Relaxed structures from a DFT study of an adlayer of atomic P on Ni/Si-terminated NiSi(010) (axes b < a < c)

They can include metastable forms and reference structures, such as a clean host or a free molecule. Learned potentials proposed many of the starting structures, and made any amorphous part.

A slab (Ni40P17Si40), relaxed in rev-vdW-DF2 with the first 32 atoms held:
97
Lattice="11.2008 0 0 -5.6004 10.3126 0 0 0 22.5" pbc="T T F"
Ni 1.742 0.04 6
Ni 7.342 0.04 6
Si -0.473 0.931 6
Si 5.128 0.931 6
Ni 1.058 2.618 6
Ni 6.659 2.618 6
Si 3.273 3.509 6
Si 8.873 3.509 6
Ni 1.742 5.196 6
Ni 7.343 5.196 6
Si -0.473 6.087 6
Si 5.128 6.087 6
Ni 1.058 7.774 6
Ni 6.659 7.774 6
Si -2.328 8.666 6
Si 3.273 8.666 6
Si 2.328 1.647 7.682
Si 7.928 1.647 7.682
Ni -1.058 2.538 7.682
Ni 4.542 2.538 7.682
Si 0.473 4.225 7.682
Si 6.073 4.225 7.682
Ni -1.742 5.117 7.682
Ni 3.858 5.117 7.682
Si -3.273 6.803 7.682
Si 2.328 6.803 7.682
Ni -1.058 7.695 7.682
Ni 4.542 7.695 7.682
Si 0.473 9.382 7.682
Si 6.073 9.382 7.682
Ni -1.742 10.273 7.682
Ni 3.858 10.273 7.682
Si 5.178 0.894 9.317
Si 3.206 3.524 9.268
Ni 1.716 5.232 9.338
Si -0.481 6.072 9.346
Si 5.177 6.128 9.305
Si -2.323 8.691 9.347
Ni 1.728 0.047 9.369
Ni 7.361 0.042 9.382
Si 10.692 0.922 9.381
Ni 1.021 2.615 9.356
Ni 6.684 2.621 9.388
Si 8.883 3.495 9.367
Ni 7.36 5.196 9.368
Ni 1.063 7.792 9.383
Ni 6.675 7.817 9.403
Si 3.274 8.676 9.356
Ni 4.538 2.537 10.814
Ni 3.821 5.177 10.877
Ni -1.036 7.655 10.948
Ni 3.918 0 11.039
Si 2.349 1.646 10.99
Si 0.445 4.229 11.002
Si -3.221 6.761 11.031
Si 7.902 1.606 11.102
Ni -1.095 2.503 11.105
Si 6.065 4.226 11.051
Ni -1.756 5.07 11.099
Si 2.285 6.845 11.107
Ni 4.514 7.735 11.051
Si -5.127 9.443 11.126
Si 0.518 9.375 11.112
Ni 3.853 10.257 11.123
Si 3.207 3.613 12.368
Si 5.172 6.084 12.469
Si -2.431 8.75 12.488
Ni 1.065 2.67 12.641
Ni 6.725 7.774 12.565
Si -0.414 0.923 12.737
Ni 6.549 2.598 12.671
Si 8.76 3.477 12.723
Ni 1.709 5.237 12.707
Ni 7.343 0.085 12.802
Ni 1.8 0.183 12.758
Si 5.08 0.808 12.842
Ni 7.29 5.19 12.765
Ni 0.963 7.733 12.818
Si 3.204 8.63 12.787
Si -0.631 5.905 12.893
P -0.821 8.338 14.01
P 4.405 2.785 14.055
P 0.227 4.14 14.14
P 2.349 1.913 14.352
P -3.754 6.926 14.5
P 4.57 5.635 14.577
P 7.216 1.815 14.732
P 9.222 2.932 14.896
P 1.802 7.125 14.916
P 3.943 7.811 14.878
P 10.259 0.935 14.958
P 2.198 4.963 15.015
P -1.61 6.556 14.97
P -3.104 10.188 15.02
P 2.657 10.235 14.952
P -0.854 10.274 15.037
P 6.688 4.997 15.055

A slab (Ni40P17Si40), relaxed in rev-vdW-DF2 with the first 32 atoms held:
97
Lattice="11.2008 0 0 -5.6004 10.3126 0 0 0 22.5" pbc="T T F"
Ni 1.742 0.04 6
Ni 7.342 0.04 6
Si -0.473 0.931 6
Si 5.128 0.931 6
Ni 1.058 2.618 6
Ni 6.659 2.618 6
Si 3.273 3.509 6
Si 8.873 3.509 6
Ni 1.742 5.196 6
Ni 7.343 5.196 6
Si -0.473 6.087 6
Si 5.128 6.087 6
Ni 1.058 7.774 6
Ni 6.659 7.774 6
Si -2.328 8.666 6
Si 3.273 8.666 6
Si 2.328 1.647 7.682
Si 7.928 1.647 7.682
Ni -1.058 2.538 7.682
Ni 4.542 2.538 7.682
Si 0.473 4.225 7.682
Si 6.073 4.225 7.682
Ni -1.742 5.117 7.682
Ni 3.858 5.117 7.682
Si -3.273 6.803 7.682
Si 2.328 6.803 7.682
Ni -1.058 7.695 7.682
Ni 4.542 7.695 7.682
Si 0.473 9.382 7.682
Si 6.073 9.382 7.682
Ni -1.742 10.273 7.682
Ni 3.858 10.273 7.682
Si 5.188 0.944 9.284
Si 3.253 3.539 9.322
Si -0.462 6.05 9.336
Si -2.378 8.642 9.305
Si 3.254 8.681 9.323
Ni 1.711 0.045 9.369
Ni 7.352 0.058 9.378
Si -0.49 0.947 9.362
Ni 1.049 2.631 9.386
Ni 6.681 2.655 9.377
Si 8.887 3.523 9.369
Ni 1.756 5.226 9.356
Ni 7.352 5.206 9.371
Si 5.126 6.075 9.355
Ni 1.059 7.782 9.367
Ni 6.649 7.781 9.407
Ni 4.571 2.561 10.915
Ni -1.071 7.632 10.898
Ni -1.747 10.273 10.89
Si 2.368 1.652 11.012
Si 0.507 4.25 11.032
Ni 4.517 7.708 10.97
Si 7.894 1.671 11.099
Ni -1.101 2.55 11.104
Si 6.08 4.288 11.087
Ni -1.698 5.092 11.116
Ni 3.854 5.138 11.085
Si -3.285 6.692 11.089
Si 2.303 6.804 11.075
Si 0.493 9.351 11.061
Si 6.049 9.405 11.12
Ni 3.82 10.298 11.055
Si -2.499 8.732 12.396
Si 5.145 0.864 12.481
Si -0.441 0.937 12.642
Ni 1.114 2.671 12.619
Si 3.263 3.493 12.606
Ni 6.672 7.73 12.636
Si 3.161 8.73 12.599
Ni 6.515 2.664 12.734
Ni 0.959 7.734 12.723
Ni 7.318 0.128 12.844
Ni 1.749 0.154 12.763
Si 8.793 3.554 12.767
Ni 1.802 5.229 12.783
Si 4.957 6.168 12.811
Ni 7.203 5.194 12.888
Si -0.607 5.877 12.948
P -0.827 8.377 13.845
P 0.291 4.131 14.166
P 4.683 2.883 14.261
P 4.155 7.796 14.403
P 7.467 1.79 14.525
P 2.109 6.964 14.529
P 4.671 0.138 14.622
P -3.697 6.927 14.577
P 1.41 1.604 14.703
P 4.972 4.96 14.836
P 10.467 0.836 14.884
P -3.187 9.993 14.926
P 9.42 2.799 14.952
P -1.537 6.693 14.99
P 2.164 4.883 15.15
P 7.139 4.904 15.216
P 1.332 10.18 15.184

A slab (Ni40P17Si40), relaxed in rev-vdW-DF2 with the first 32 atoms held:
97
Lattice="11.2008 0 0 -5.6004 10.3126 0 0 0 22.5" pbc="T T F"
Ni 1.742 0.04 6
Ni 7.342 0.04 6
Si -0.473 0.931 6
Si 5.128 0.931 6
Ni 1.058 2.618 6
Ni 6.659 2.618 6
Si 3.273 3.509 6
Si 8.873 3.509 6
Ni 1.742 5.196 6
Ni 7.343 5.196 6
Si -0.473 6.087 6
Si 5.128 6.087 6
Ni 1.058 7.774 6
Ni 6.659 7.774 6
Si -2.328 8.666 6
Si 3.273 8.666 6
Si 2.328 1.647 7.682
Si 7.928 1.647 7.682
Ni -1.058 2.538 7.682
Ni 4.542 2.538 7.682
Si 0.473 4.225 7.682
Si 6.073 4.225 7.682
Ni -1.742 5.117 7.682
Ni 3.858 5.117 7.682
Si -3.273 6.803 7.682
Si 2.328 6.803 7.682
Ni -1.058 7.695 7.682
Ni 4.542 7.695 7.682
Si 0.473 9.382 7.682
Si 6.073 9.382 7.682
Ni -1.742 10.273 7.682
Ni 3.858 10.273 7.682
Si 5.168 0.893 9.328
Si 3.231 3.531 9.284
Ni 1.73 5.225 9.341
Si -0.477 6.066 9.347
Si 5.157 6.12 9.326
Si -2.325 8.697 9.341
Si 3.265 8.677 9.35
Ni 7.355 0.05 9.382
Ni 1.729 0.052 9.351
Si 10.682 0.943 9.377
Ni 1.037 2.613 9.353
Ni 6.68 2.625 9.387
Si 8.882 3.491 9.374
Ni 7.352 5.186 9.372
Ni 1.05 7.79 9.366
Ni 6.668 7.81 9.427
Ni 4.561 2.537 10.834
Ni 3.823 5.181 10.936
Ni -1.041 7.661 10.937
Si 2.387 1.64 10.969
Si 0.461 4.199 10.99
Si -3.201 6.738 11.004
Si 7.874 1.631 11.117
Ni -1.113 2.499 11.125
Si 6.077 4.23 11.092
Ni -1.725 5.058 11.106
Si 2.268 6.856 11.079
Ni 4.473 7.729 11.058
Si 0.502 9.38 11.101
Si 6.029 9.481 11.07
Ni -1.682 10.287 11.064
Ni 3.829 10.277 11.109
Si 3.256 3.598 12.413
Ni 6.637 7.782 12.406
Si -2.51 8.693 12.477
Ni 1.101 2.619 12.609
Si 5.121 6.081 12.566
Ni 1.793 0.177 12.721
Si -0.425 0.908 12.742
Ni 6.543 2.597 12.749
Ni 1.745 5.232 12.66
Si 3.156 8.646 12.745
Ni 7.321 0.086 12.767
Si 8.73 3.501 12.75
Ni 7.308 5.263 12.753
Si -0.516 5.878 12.834
Ni 0.919 7.747 12.792
Si 5.072 0.786 12.894
P -0.939 8.245 14.005
P 4.415 2.782 14.14
P 0.363 4.082 14.14
P 2.372 1.862 14.293
P 6.76 7.101 14.503
P 4.82 5.973 14.793
P 8.118 0.087 14.935
P 7.248 2.079 14.866
P 9.336 2.916 14.891
P 1.703 7.089 14.882
P 3.754 7.916 14.898
P 10.231 0.842 14.954
P 2.225 4.965 14.964
P 7.992 5.392 14.989
P -3.156 10.142 14.996
P -1.21 6.334 15.069
P -0.913 10.18 15.052

A slab (Ni40P17Si40), relaxed in rev-vdW-DF2 with the first 32 atoms held:
97
Lattice="11.2008 0 0 -5.6004 10.3126 0 0 0 22.5" pbc="T T F"
Ni 1.742 0.04 6
Ni 7.342 0.04 6
Si -0.473 0.931 6
Si 5.128 0.931 6
Ni 1.058 2.618 6
Ni 6.659 2.618 6
Si 3.273 3.509 6
Si 8.873 3.509 6
Ni 1.742 5.196 6
Ni 7.343 5.196 6
Si -0.473 6.087 6
Si 5.128 6.087 6
Ni 1.058 7.774 6
Ni 6.659 7.774 6
Si -2.328 8.666 6
Si 3.273 8.666 6
Si 2.328 1.647 7.682
Si 7.928 1.647 7.682
Ni -1.058 2.538 7.682
Ni 4.542 2.538 7.682
Si 0.473 4.225 7.682
Si 6.073 4.225 7.682
Ni -1.742 5.117 7.682
Ni 3.858 5.117 7.682
Si -3.273 6.803 7.682
Si 2.328 6.803 7.682
Ni -1.058 7.695 7.682
Ni 4.542 7.695 7.682
Si 0.473 9.382 7.682
Si 6.073 9.382 7.682
Ni -1.742 10.273 7.682
Ni 3.858 10.273 7.682
Si 5.186 0.94 9.288
Si 3.252 3.523 9.316
Ni 1.744 5.221 9.346
Si -0.468 6.058 9.339
Si 5.14 6.092 9.343
Si -2.355 8.661 9.323
Si 3.274 8.67 9.345
Ni 1.718 0.047 9.362
Ni 7.358 0.054 9.37
Si -0.497 0.941 9.363
Ni 1.044 2.631 9.381
Ni 6.677 2.65 9.377
Si 8.883 3.512 9.364
Ni 7.351 5.199 9.375
Ni 1.066 7.786 9.376
Ni 6.655 7.787 9.408
Ni 4.563 2.534 10.931
Ni -1.048 7.638 10.92
Ni -1.73 10.308 10.922
Si 2.36 1.659 11.009
Si 0.484 4.259 11.027
Ni 3.835 5.124 11.002
Si -3.227 6.74 11.042
Si 7.875 1.66 11.107
Ni -1.099 2.534 11.089
Si 6.085 4.234 11.094
Ni -1.715 5.075 11.112
Si 2.312 6.824 11.076
Ni 4.522 7.692 11.059
Si 0.476 9.388 11.052
Si 6.038 9.415 11.095
Ni 3.808 10.282 11.057
Si -2.472 8.777 12.427
Si -0.464 0.921 12.634
Si 5.118 0.871 12.607
Ni 1.092 2.681 12.598
Si 3.231 3.534 12.566
Si 5.161 6.063 12.616
Ni 6.699 7.747 12.579
Ni 1.706 0.162 12.706
Ni 0.934 7.789 12.71
Si 3.209 8.711 12.67
Ni 7.309 0.104 12.789
Ni 6.546 2.642 12.793
Si 8.822 3.458 12.775
Ni 7.364 5.168 12.774
Ni 1.794 5.283 12.757
Si -0.639 5.973 12.908
P -0.828 8.52 13.917
P 0.257 4.188 14.1
P 4.658 3.056 14.227
P -3.708 6.922 14.496
P 1.96 6.978 14.553
P 7.439 1.577 14.689
P 1.429 1.655 14.653
P 4.893 5.192 14.749
P 4.595 0.279 14.808
P 10.518 0.84 14.878
P 9.348 2.713 14.941
P 3.753 8.307 14.852
P -3.159 10.057 14.878
P -1.544 6.751 14.956
P 1.883 9.735 15.048
P 2.136 4.897 15.101
P 7.067 4.906 15.077

A slab (Ni40P18Si40), relaxed in rev-vdW-DF2 with the first 32 atoms held:
98
Lattice="11.2008 0 0 -5.6004 10.3126 0 0 0 22.5" pbc="T T F"
Ni 1.742 0.04 6
Ni 7.342 0.04 6
Si -0.473 0.931 6
Si 5.128 0.931 6
Ni 1.058 2.618 6
Ni 6.659 2.618 6
Si 3.273 3.509 6
Si 8.873 3.509 6
Ni 1.742 5.196 6
Ni 7.343 5.196 6
Si -0.473 6.087 6
Si 5.128 6.087 6
Ni 1.058 7.774 6
Ni 6.659 7.774 6
Si -2.328 8.666 6
Si 3.273 8.666 6
Si 2.328 1.647 7.682
Si 7.928 1.647 7.682
Ni -1.058 2.538 7.682
Ni 4.542 2.538 7.682
Si 0.473 4.225 7.682
Si 6.073 4.225 7.682
Ni -1.742 5.117 7.682
Ni 3.858 5.117 7.682
Si -3.273 6.803 7.682
Si 2.328 6.803 7.682
Ni -1.058 7.695 7.682
Ni 4.542 7.695 7.682
Si 0.473 9.382 7.682
Si 6.073 9.382 7.682
Ni -1.742 10.273 7.682
Ni 3.858 10.273 7.682
Si 5.153 0.898 9.329
Si 3.228 3.518 9.288
Si 8.851 3.492 9.349
Ni 1.741 5.224 9.337
Si -0.465 6.084 9.331
Si 5.145 6.13 9.336
Si -2.321 8.71 9.341
Ni 1.728 0.04 9.383
Ni 7.351 0.05 9.402
Si -0.486 0.903 9.361
Ni 1.036 2.601 9.355
Ni 6.663 2.617 9.352
Ni 7.344 5.209 9.414
Ni 1.061 7.795 9.369
Ni 6.661 7.819 9.365
Si 3.276 8.673 9.358
Ni 4.529 2.511 10.87
Si 2.34 1.627 11.016
Ni -1.071 2.494 11.034
Si 0.441 4.209 10.958
Si 6.014 4.16 11.008
Ni -1.747 5.111 11.044
Ni 3.839 5.147 10.965
Si -3.236 6.869 11.006
Ni -1.055 7.671 10.951
Ni 3.916 0.012 11.096
Si 7.876 1.682 11.134
Si 2.299 6.845 11.076
Ni 4.528 7.719 11.081
Si 0.468 9.38 11.075
Ni 3.851 10.267 11.078
Si 6.083 9.397 11.151
Si 3.233 3.572 12.47
Ni 7.326 5.196 12.5
Si -2.417 8.77 12.547
Ni 1.064 2.64 12.618
Si 8.879 3.505 12.643
Ni 1.735 5.207 12.589
Si 5.119 6.115 12.601
Ni 7.288 0.115 12.672
Si -0.45 0.93 12.698
Ni 6.742 7.783 12.747
Si 3.118 8.669 12.675
Ni 1.751 0.151 12.806
Si -0.561 5.91 12.817
Ni 0.934 7.729 12.758
Si 5.097 0.898 12.925
Ni 6.66 2.709 12.935
P -0.778 8.344 14.015
P 0.312 4.154 14.072
P 4.205 2.668 14.256
P -3.43 6.475 14.361
P 2.137 1.79 14.512
P 6.603 4.531 14.515
P 8.101 0.04 14.79
P 10.095 0.992 14.905
P 9.289 3.08 14.887
P 2.183 5.074 14.89
P 4.812 5.828 14.878
P 3.458 8.303 14.911
P 1.54 7.174 14.971
P -3.059 10.042 15.042
P -1.366 6.506 15.055
P 6.068 7.721 15.056
P -0.823 10.24 15.084
P 7.118 2.545 15.282

A slab (Ni40P18Si40), relaxed in rev-vdW-DF2 with the first 32 atoms held:
98
Lattice="11.2008 0 0 -5.6004 10.3126 0 0 0 22.5" pbc="T T F"
Ni 1.742 0.04 6
Ni 7.342 0.04 6
Si -0.473 0.931 6
Si 5.128 0.931 6
Ni 1.058 2.618 6
Ni 6.659 2.618 6
Si 3.273 3.509 6
Si 8.873 3.509 6
Ni 1.742 5.196 6
Ni 7.343 5.196 6
Si -0.473 6.087 6
Si 5.128 6.087 6
Ni 1.058 7.774 6
Ni 6.659 7.774 6
Si -2.328 8.666 6
Si 3.273 8.666 6
Si 2.328 1.647 7.682
Si 7.928 1.647 7.682
Ni -1.058 2.538 7.682
Ni 4.542 2.538 7.682
Si 0.473 4.225 7.682
Si 6.073 4.225 7.682
Ni -1.742 5.117 7.682
Ni 3.858 5.117 7.682
Si -3.273 6.803 7.682
Si 2.328 6.803 7.682
Ni -1.058 7.695 7.682
Ni 4.542 7.695 7.682
Si 0.473 9.382 7.682
Si 6.073 9.382 7.682
Ni -1.742 10.273 7.682
Ni 3.858 10.273 7.682
Si 5.159 0.958 9.309
Si 3.265 3.527 9.337
Si -0.471 6.063 9.344
Si -2.354 8.664 9.32
Si 3.274 8.662 9.345
Ni 1.73 0.042 9.358
Ni 7.36 0.043 9.354
Si -0.471 0.921 9.353
Ni 1.049 2.621 9.375
Ni 6.666 2.652 9.399
Si 8.889 3.529 9.359
Ni 1.744 5.212 9.358
Ni 7.349 5.215 9.366
Si 5.109 6.104 9.361
Ni 1.061 7.789 9.381
Ni 6.649 7.79 9.382
Ni -1.06 7.658 10.922
Ni -1.734 10.301 10.941
Si 2.343 1.636 11.02
Si 7.97 1.613 11.007
Ni 4.513 2.56 11.011
Si 0.485 4.236 11.024
Si 6.023 4.308 11.021
Si -3.241 6.803 11.042
Ni -1.061 2.51 11.059
Ni -1.72 5.098 11.119
Ni 3.829 5.126 11.092
Si 2.319 6.8 11.051
Ni 4.534 7.678 11.058
Si 6.079 9.383 11.114
Si 0.456 9.455 11.055
Ni 3.864 10.252 11.054
Ni 6.617 2.652 12.456
Si -2.404 8.791 12.483
Si 5.078 0.971 12.642
Ni 1.051 2.626 12.597
Si 3.23 3.522 12.642
Ni 0.937 7.784 12.593
Si 3.124 8.694 12.585
Si -0.479 0.895 12.7
Si 8.788 3.445 12.672
Ni 7.34 5.197 12.692
Si 5.152 6.107 12.702
Ni 6.746 7.8 12.72
Ni 1.714 0.134 12.76
Ni 7.314 0.171 12.784
Ni 1.725 5.304 12.795
Si -0.585 5.96 12.89
P -0.691 8.557 13.926
P 0.201 4.052 14.081
P 7.026 1.913 14.479
P -3.384 6.641 14.461
P 1.668 6.919 14.562
P 1.773 1.827 14.716
P 3.505 8.168 14.748
P 4.719 0.279 14.843
P 3.597 3.186 14.845
P 10.148 0.872 14.941
P 9.165 2.896 14.87
P 6.919 4.727 14.942
P -3.066 10.131 14.925
P 4.942 5.875 14.985
P -1.25 6.734 15.042
P 6.019 7.89 14.985
P 2.529 10.246 15.041
P 1.959 4.808 15.296

A slab (Ni40P18Si40), relaxed in rev-vdW-DF2 with the first 32 atoms held:
98
Lattice="11.2008 0 0 -5.6004 10.3126 0 0 0 22.5" pbc="T T F"
Ni 1.742 0.04 6
Ni 7.342 0.04 6
Si -0.473 0.931 6
Si 5.128 0.931 6
Ni 1.058 2.618 6
Ni 6.659 2.618 6
Si 3.273 3.509 6
Si 8.873 3.509 6
Ni 1.742 5.196 6
Ni 7.343 5.196 6
Si -0.473 6.087 6
Si 5.128 6.087 6
Ni 1.058 7.774 6
Ni 6.659 7.774 6
Si -2.328 8.666 6
Si 3.273 8.666 6
Si 2.328 1.647 7.682
Si 7.928 1.647 7.682
Ni -1.058 2.538 7.682
Ni 4.542 2.538 7.682
Si 0.473 4.225 7.682
Si 6.073 4.225 7.682
Ni -1.742 5.117 7.682
Ni 3.858 5.117 7.682
Si -3.273 6.803 7.682
Si 2.328 6.803 7.682
Ni -1.058 7.695 7.682
Ni 4.542 7.695 7.682
Si 0.473 9.382 7.682
Si 6.073 9.382 7.682
Ni -1.742 10.273 7.682
Ni 3.858 10.273 7.682
Si -0.467 0.929 9.348
Si 5.143 0.953 9.315
Si 3.27 3.515 9.342
Si -0.441 6.062 9.318
Ni 6.634 7.803 9.348
Si -2.358 8.686 9.309
Ni 1.723 0.048 9.367
Ni 7.357 0.045 9.382
Ni 1.052 2.626 9.379
Ni 6.662 2.634 9.371
Si 8.884 3.519 9.36
Ni 1.762 5.203 9.352
Ni 7.341 5.209 9.416
Si 5.102 6.1 9.366
Ni 1.067 7.782 9.368
Si 3.285 8.648 9.364
Ni -1.062 7.656 10.901
Si 2.319 1.631 11.035
Si 7.977 1.67 11.031
Ni 4.489 2.518 11.038
Si 0.509 4.248 11.034
Si 5.983 4.216 10.993
Si 2.326 6.798 11.044
Si -3.211 6.873 10.959
Si 0.394 9.417 10.994
Ni -1.755 10.305 10.968
Ni 3.876 10.255 11.016
Ni -1.055 2.532 11.061
Ni -1.673 5.118 11.056
Ni 3.824 5.103 11.098
Ni 4.54 7.639 11.097
Si 6.052 9.372 11.128
Ni 7.377 5.263 12.394
Ni 7.326 0.084 12.513
Si -2.452 8.794 12.501
Ni 1.043 2.626 12.609
Ni 6.617 2.692 12.555
Si 8.768 3.504 12.65
Ni 0.928 7.784 12.582
Si 3.157 8.677 12.614
Si 5.176 0.948 12.676
Si 10.683 0.934 12.708
Si 3.232 3.511 12.679
Si 5.191 6.008 12.731
Ni 6.721 7.748 12.687
Ni 1.669 0.137 12.768
Ni 1.764 5.329 12.805
Si -0.564 5.972 12.858
P -0.738 8.518 13.92
P 0.24 4.103 14.057
P -3.436 6.347 14.336
P 1.681 7.013 14.571
P 1.728 1.795 14.735
P 2.349 10.295 14.7
P 6.838 2.79 14.79
P 3.476 8.325 14.834
P 4.753 0.231 14.864
P 9.913 0.985 14.905
P 9.106 3.083 14.886
P 3.547 3.152 14.888
P -3.034 10.123 14.906
P 4.922 5.816 15.031
P -1.34 6.678 14.991
P 6.112 7.766 14.962
P 1.99 4.869 15.253
P 6.794 4.809 15.695
